Relaxed structures: Fm-3m Au(111) on Cmcm Zr3AlN(001)

8 cells of Au(111) on 3 of Zr3AlN(001), with [21-3] along [310]; the film is strained by +0.1% and −0.9% in the plane and +0.6% along its normal. The learned potential PET-MAD placed the film on the substrate, for up to three pairs of terminations. DFT then relaxed up to 6 Å on each side of the interface, with the rest of the substrate held and the rest of the film rigid, and the same atoms of each slab alone.

The interface (Al9Au40N9Zr27), relaxed in r2SCAN+rVV10:
85
Lattice="5.0417 5.7634 0 -5.0417 5.7634 0 0 0 38.4" pbc="T T F"
Zr -3.362 4.277 7.46
Zr -0.001 4.277 7.46
Zr 3.36 4.277 7.46
N -1.686 5.654 7.692
N 1.675 5.654 7.692
N -0.006 11.417 7.692
Zr -3.364 7.151 8.144
Zr -0.003 7.151 8.144
Zr 3.358 7.151 8.144
Al 0.002 2.875 9.963
Zr -1.68 5.211 10.019
Zr 1.681 5.211 10.019
Al -1.679 8.638 9.963
Al 1.682 8.638 9.963
Zr 0.001 10.974 10.019
Zr -3.362 7.225 11.85
Zr -0.001 7.225 11.85
Zr 3.36 7.225 11.85
N 0 0 12.236
N -1.681 5.763 12.236
N 1.681 5.763 12.236
Zr -3.361 4.301 12.618
Zr 0 4.301 12.618
Zr 3.361 4.301 12.618
Zr 0.008 0.518 14.491
Al -1.67 2.853 14.484
Al 1.706 2.859 14.479
Zr -1.682 6.249 14.467
Zr 1.678 6.286 14.49
Al -0.032 8.633 14.477
Zr -3.376 4.285 16.359
Zr 0.025 4.297 16.359
Zr 3.349 4.339 16.41
N -0.014 0.02 16.711
N -1.659 5.72 16.72
N 1.688 5.787 16.738
Zr -0.03 7.23 17.019
Zr -3.305 7.202 17.05
Zr 3.363 7.338 17.16
Al 0.317 2.956 18.894
Zr -1.716 5.014 18.918
Zr -0.034 11.104 18.913
Zr 1.731 5.468 19.01
Al -1.625 8.646 18.958
Al 1.258 8.528 19.157
Au -1.579 2.082 20.162
Au -3.244 7.062 20.2
Au 0.759 3.772 21.27
Au -3.655 4.295 21.262
Au 3.587 5.45 21.398
Au 1.152 6.966 21.424
Au -1.175 8.548 21.435
Au -1.263 5.675 21.571
Au -0.469 1.362 23.535
Au 2.033 2.775 23.664
Au -3.045 5.702 23.734
Au 2.103 8.557 23.674
Au -0.468 4.165 23.78
Au 2.045 5.647 23.787
Au -0.456 7.146 23.839
Au -0.429 10.018 23.773
Au 0.414 2.801 26.102
Au -2.107 4.242 26.102
Au 2.935 4.242 26.102
Au -4.628 5.683 26.102
Au 0.414 5.683 26.102
Au -2.107 7.124 26.102
Au 2.935 7.124 26.102
Au 0.414 8.565 26.102
Au -1.264 2.799 28.488
Au 1.257 4.24 28.488
Au -1.264 5.681 28.488
Au 3.778 5.681 28.488
Au -3.785 7.122 28.488
Au 1.257 7.122 28.488
Au -1.264 8.563 28.488
Au 1.257 10.003 28.488
Au -0.421 1.362 30.933
Au 2.1 2.803 30.933
Au -0.421 4.244 30.933
Au -2.942 5.685 30.933
Au 2.1 5.685 30.933
Au -0.421 7.126 30.933
Au 2.1 8.567 30.933
Au -0.421 10.008 30.933

The strained slab of Fm-3m Au(111) alone (Au40), relaxed in r2SCAN+rVV10:
40
Lattice="5.0417 5.7634 0 -5.0417 5.7634 0 0 0 23.04" pbc="T T F"
Au -1.289 2.81 6.738
Au 1.232 4.251 6.738
Au -1.289 5.692 6.738
Au 3.753 5.692 6.738
Au -3.81 7.133 6.738
Au 1.232 7.133 6.738
Au -1.289 8.573 6.739
Au 1.232 10.015 6.738
Au -0.455 1.369 9.157
Au 2.066 2.81 9.157
Au -0.455 4.25 9.157
Au -2.976 5.692 9.157
Au 2.066 5.691 9.157
Au -0.455 7.132 9.157
Au 2.066 8.573 9.157
Au -0.455 10.014 9.157
Au 0.377 2.812 11.524
Au -2.144 4.253 11.524
Au 2.898 4.253 11.524
Au -4.665 5.694 11.524
Au 0.377 5.694 11.524
Au -2.144 7.134 11.524
Au 2.898 7.134 11.524
Au 0.377 8.575 11.524
Au -1.301 2.809 13.911
Au 1.22 4.25 13.911
Au -1.301 5.691 13.911
Au 3.741 5.691 13.911
Au -3.822 7.132 13.911
Au 1.22 7.132 13.911
Au -1.301 8.573 13.911
Au 1.22 10.014 13.911
Au -0.458 1.373 16.355
Au 2.063 2.814 16.355
Au -0.458 4.255 16.355
Au -2.979 5.695 16.355
Au 2.063 5.695 16.355
Au -0.458 7.136 16.355
Au 2.063 8.577 16.355
Au -0.458 10.018 16.355

The interface (Al9Au40N9Zr27), relaxed in r2SCAN+rVV10:
85
Lattice="5.0417 5.7634 0 -5.0417 5.7634 0 0 0 38.4" pbc="T T F"
Al 0 2.862 7.346
Al -1.681 8.626 7.346
Al 1.68 8.626 7.346
Zr -1.684 5.264 7.558
Zr 1.677 5.264 7.558
Zr -0.003 11.027 7.558
Zr -3.363 7.241 9.289
Zr -0.002 7.241 9.289
Zr 3.359 7.241 9.289
N -1.683 5.746 9.693
N 1.678 5.746 9.693
N -0.003 11.509 9.693
Zr -3.363 4.288 10.05
Zr -0.002 4.288 10.05
Zr 3.359 4.288 10.05
Zr 0 0.529 11.9
Al -1.681 2.848 11.919
Al 1.68 2.848 11.919
Zr -1.681 6.293 11.9
Zr 1.681 6.293 11.9
Al 0 8.612 11.919
Zr -3.361 4.301 13.761
Zr 0 4.301 13.761
Zr 3.361 4.301 13.761
N 0 0 14.143
N -1.681 5.763 14.143
N 1.681 5.763 14.143
Zr -3.362 7.224 14.561
Zr 0.002 7.229 14.556
Zr 3.36 7.23 14.555
Zr -1.65 5.207 16.368
Zr 1.683 5.234 16.364
Zr -0.035 10.971 16.368
Al -0.002 2.89 16.457
Al 1.678 8.636 16.481
Al -1.678 8.653 16.458
Zr -3.361 7.159 18.244
Zr -0.013 7.196 18.423
Zr 3.369 7.196 18.423
N -1.703 5.712 18.523
N 1.676 5.712 18.502
N 0.022 11.476 18.519
Zr -3.365 4.375 19.147
Zr 0.036 4.359 19.068
Zr 3.323 4.361 19.074
Au 1.673 2.441 20.81
Au 1.678 7.753 20.789
Au -0.805 6.537 21.342
Au 4.156 6.531 21.321
Au -1.191 3.605 21.394
Au -0.481 9.386 21.4
Au 1.678 5.056 21.528
Au -3.368 5.522 21.625
Au 0.055 2.28 23.698
Au -2.546 3.722 23.837
Au 2.581 3.685 23.774
Au -0.006 5.109 23.799
Au 2.54 6.63 23.765
Au 0.082 8.003 23.783
Au -0.02 10.944 23.836
Au -2.437 6.679 23.889
Au -1.613 2.289 26.163
Au 0.908 3.73 26.163
Au -1.613 5.171 26.163
Au 3.429 5.171 26.163
Au -4.134 6.612 26.163
Au 0.908 6.612 26.163
Au -1.613 8.053 26.163
Au 0.908 9.494 26.163
Au 1.751 2.287 28.549
Au -0.77 3.728 28.549
Au -3.291 5.169 28.549
Au 1.751 5.169 28.549
Au -0.77 6.61 28.549
Au 4.271 6.61 28.549
Au 1.751 8.051 28.549
Au -0.77 9.492 28.549
Au 0.073 2.291 30.993
Au -2.448 3.732 30.993
Au 2.594 3.732 30.993
Au 0.073 5.173 30.993
Au -2.448 6.614 30.993
Au 2.594 6.614 30.993
Au 0.073 8.055 30.993
Au 0.073 10.937 30.993
